Relaxed surfaces of CsYTa2O7 (Pmc21)

Miller indices refer to the conventional cell with roughly a = 11.1 Å, b = 5.4 Å, c = 5.4 Å. A slab's termination, or an adsorbate's site, needn't be the most stable one. Unless it was free, the lattice is the bulk crystal's, which may come from another functional.

A (100) slab (4 Cs, 28 O, 8 Ta and 4 Y atoms), relaxed in r2SCAN with the first 26 atoms held:
44
Lattice="5.3268 0 0 0 5.4479 0 0 0 39.096" pbc="T T F"
Y 3.986 0.238 13.869
O 4.495 2.448 13.869
Y 1.341 2.962 13.869
O 0.832 5.172 13.869
O 2.437 1.465 15.376
O 2.89 4.189 15.376
O 4.968 0.904 15.99
O 0.359 3.628 15.99
Ta 4.008 2.661 16.08
Ta 1.319 5.385 16.08
O 1.619 0.024 17.821
O 3.708 2.748 17.821
Cs 4.045 0.046 19.548
Cs 1.282 2.77 19.548
O 1.619 0.024 21.275
O 3.708 2.748 21.275
Ta 4.008 2.661 23.016
Ta 1.319 5.385 23.016
O 4.968 0.904 23.106
O 0.359 3.628 23.106
O 2.437 1.465 23.72
O 2.89 4.189 23.72
Y 3.986 0.238 25.227
O 4.495 2.448 25.227
Y 1.341 2.962 25.227
O 0.832 5.172 25.227
Cs 1.091 2.752 8.7
O 1.636 0.025 9.895
O 3.68 2.742 9.911
Ta 1.322 5.385 11.638
O 4.981 0.913 11.743
Ta 3.996 2.662 11.654
O 0.375 3.612 11.71
O 2.434 1.47 12.352
O 2.897 4.194 12.362
O 2.43 1.47 26.734
O 2.892 4.194 26.744
O 4.951 0.888 27.386
O 0.346 3.637 27.353
Ta 1.331 5.386 27.442
Ta 4.005 2.661 27.458
O 1.646 0.018 29.185
O 3.691 2.749 29.201
Cs 4.235 0.028 30.396
